Relaxed point defects in SnTi5Ag12S18 (P21)

Each is one defect in a periodic cell, named by the atoms that it adds and removes. Nearby atoms may have rearranged, and its site needn't be the most stable one. Unless it was free, the lattice is the bulk crystal's, which may come from another functional.

Cl in place of one S atom (Ag24ClS35Sn2Ti10, charge +1), relaxed in r2SCAN+rVV10:
72
Lattice="-5.5341 0 9.6519 5.6598 0 9.6464 0 12.6288 0" pbc="T T T"
Ti -0.475 0.097 0.907
S 0.624 7.604 1.232
Ag -1.195 3.98 2.558
S -0.831 11.141 2.738
S 0.924 4.792 3.57
Ag 1.288 10.349 3.827
Ag 1.562 2.339 4.027
S 2.103 7.946 4.201
S -1.42 7.755 4.819
S -0.589 1.344 5.135
Ag -2.204 3.275 5.235
Sn 0.613 6.393 5.542
Ti -3.252 6.231 5.772
Ag -0.557 9.739 6.067
S 1.39 11.538 6.123
S -2.355 11.554 6.079
S -1.347 5.112 6.681
Ag 0.648 2.955 6.783
S 2.216 4.891 6.927
Ti -0.525 0.043 7.184
Ag -4.143 10.176 7.239
Ag -4.145 2.227 7.251
Ti 3.105 0.008 7.408
S -3.509 7.783 7.644
Ag 2.186 9.697 7.618
S 4.234 7.39 7.832
S 0.845 7.655 7.753
S 1.36 1.153 8.397
S -2.032 1.497 8.442
Ag 3.448 3.179 8.5
Ag -1.337 8.57 8.644
Ag -1.189 3.935 8.929
Ti 2.403 6.189 9.065
S -0.749 11.089 9.097
Ag 4.999 9.283 9.232
S 3.447 11.247 9.304
S -4.238 11.344 9.473
S 4.335 5.079 9.909
Ag -4.967 2.995 10.009
S -3.333 4.912 9.99
S 0.844 4.789 10.2
Ti -2.303 12.502 10.222
Ag 1.289 10.274 10.374
Ag 1.538 2.332 10.661
S 2.125 7.842 10.819
Ag -3.187 9.447 10.792
S -1.266 7.464 10.936
S -4.105 1.126 11.444
S -0.732 1.446 11.42
S 3.676 1.577 11.684
Ag -2.009 3.498 11.739
Ti -3.119 6.305 11.906
Ti 0.64 6.378 12.099
Ag 4.227 8.555 12.05
S -2.084 11.252 12.419
Ag -0.521 9.29 12.526
S 1.451 11.507 12.603
S 2.466 5.224 13.199
S -1.252 5.342 13.227
Ag 0.639 3.492 13.261
Ti 3.378 0.006 13.537
Sn -0.513 0.233 13.583
Ag 2.325 9.686 14.07
S 0.819 7.714 14.157
S 1.52 1.473 14.464
S -2.05 1.538 15.064
Ag -1.417 8.224 15.177
Ag -1.234 3.966 15.434
Cl -0.727 11.103 15.742
S 0.894 4.795 16.539
S -0.527 1.225 18.038
Ti 0.598 6.363 18.435

Cl in place of one S atom (Ag24ClS35Sn2Ti10, charge -1), loosely relaxed in r2SCAN+rVV10:
72
Lattice="-5.5341 0 9.6519 5.6598 0 9.6464 0 12.6288 0" pbc="T T T"
Ti -0.502 0.032 0.886
S 0.673 7.599 1.26
Ag -1.183 3.956 2.594
S -0.776 11.123 2.724
S 0.925 4.803 3.597
Ag 1.292 10.297 3.854
Ag 1.547 2.333 4.041
S 2.134 7.913 4.252
S -1.426 7.713 4.806
S -0.549 1.358 5.158
Ag -2.177 3.264 5.315
Sn 0.604 6.4 5.579
Ti -3.229 6.182 5.773
S -2.317 11.543 6.034
Ag -0.569 9.694 6.096
S 1.39 11.548 6.102
S -1.342 5.112 6.725
Ag 0.759 2.916 6.835
S 2.234 4.935 6.952
Ti -0.53 0.128 7.205
Ag -4.051 10.136 7.215
Ti 3.127 0.011 7.328
Ag 2.105 9.736 7.632
S -3.5 7.744 7.66
S 0.812 7.663 7.797
S 4.244 7.504 7.925
S 4.936 1.319 8.415
S -2.071 1.508 8.404
S 1.327 1.078 8.452
Ag 3.411 3.248 8.562
Ag -1.392 8.599 8.727
Ag -1.172 3.868 8.947
Ti 2.432 6.224 9.081
S -0.775 11.077 9.067
Ag 5.132 9.42 9.292
S 3.426 11.27 9.32
S -4.268 11.564 9.265
Ag -4.891 2.929 10.02
S -3.335 4.912 10.013
S 4.34 5.118 9.954
S 0.853 4.782 10.195
Ag 1.263 10.276 10.334
Ti -2.275 12.48 10.309
Ag 1.542 2.292 10.664
Ag -3.501 9.655 10.711
S 2.124 7.845 10.86
S -1.254 7.473 10.999
S -0.75 1.418 11.399
S -4.104 1.06 11.505
S 3.704 1.593 11.675
Ag -2.082 3.445 11.742
Ti -3.079 6.287 11.942
Ti 0.633 6.351 12.074
Ag 4.23 8.602 12.055
S -2.094 11.107 12.308
S 1.535 11.499 12.526
Ag -0.424 9.291 12.562
Ag 0.56 3.409 13.188
S 2.42 5.149 13.224
S -1.249 5.292 13.244
Ti 3.3 0.01 13.504
Sn -0.53 0.163 13.617
Ag 2.291 9.709 14.082
S 0.849 7.69 14.171
S 1.593 1.506 14.428
S -2.095 1.583 15.157
Ag -1.374 8.181 15.205
Ag -1.193 3.943 15.475
Cl -0.779 11.045 15.857
S 0.878 4.804 16.58
Ag 1.461 2.18 16.87
Ti 0.581 6.364 18.448

Cl in place of one S atom (Ag24ClS35Sn2Ti10, atomic moments summing to 0.8 μB), loosely relaxed in r2SCAN+rVV10:
72
Lattice="-5.5341 0 9.6519 5.6598 0 9.6464 0 12.6288 0" pbc="T T T"
Ti -0.492 0.064 0.951
S 0.63 7.605 1.23
Ag -1.195 3.99 2.566
S -0.831 11.103 2.738
S 0.921 4.799 3.576
Ag 1.289 10.342 3.834
Ag 1.551 2.342 4.042
S 2.105 7.936 4.205
S -1.424 7.74 4.806
S -0.582 1.359 5.151
Ag -2.203 3.278 5.256
Sn 0.605 6.397 5.552
Ti -3.25 6.232 5.765
Ag -0.577 9.738 6.057
S 1.389 11.537 6.119
S -2.357 11.557 6.072
S -1.352 5.12 6.695
Ag 0.687 2.936 6.811
S 2.216 4.901 6.931
Ti -0.536 0.053 7.183
Ag -4.143 10.193 7.232
Ti 3.108 0.02 7.385
S -3.52 7.79 7.64
Ag 2.171 9.71 7.629
S 4.232 7.417 7.845
S 0.834 7.664 7.759
S 1.335 1.117 8.422
S -2.045 1.498 8.436
Ag 3.445 3.188 8.507
Ag -1.358 8.577 8.652
Ag -1.19 3.899 8.928
Ti 2.403 6.196 9.065
S -0.763 11.079 9.1
Ag 5.021 9.319 9.233
S 3.439 11.257 9.309
S -4.252 11.397 9.438
S 4.332 5.092 9.911
Ag -4.962 2.969 10.009
S -3.345 4.909 9.986
S 0.835 4.792 10.191
Ti -2.302 12.492 10.249
Ag 1.286 10.297 10.368
Ag 1.529 2.324 10.654
S 2.117 7.844 10.82
Ag -3.243 9.494 10.781
S -1.274 7.473 10.945
S -0.742 1.443 11.426
S -4.101 1.114 11.475
S 3.672 1.609 11.676
Ag -2.052 3.483 11.735
Ti -3.12 6.302 11.901
Ag 4.214 8.579 12.037
Ti 0.637 6.376 12.082
S -2.078 11.226 12.412
Ag -0.49 9.295 12.523
S 1.462 11.503 12.6
Ag 0.61 3.474 13.222
S 2.447 5.209 13.205
S -1.26 5.329 13.218
Ti 3.366 0.031 13.507
Sn -0.507 0.22 13.592
Ag 2.307 9.688 14.091
S 0.815 7.706 14.155
S 1.528 1.489 14.444
S -2.049 1.549 15.073
Ag -1.415 8.216 15.175
Ag -1.219 3.969 15.437
Cl -0.753 11.084 15.758
S 0.894 4.797 16.544
Ag 1.49 2.197 16.89
S -0.55 1.235 18.051
Ti 0.592 6.365 18.43
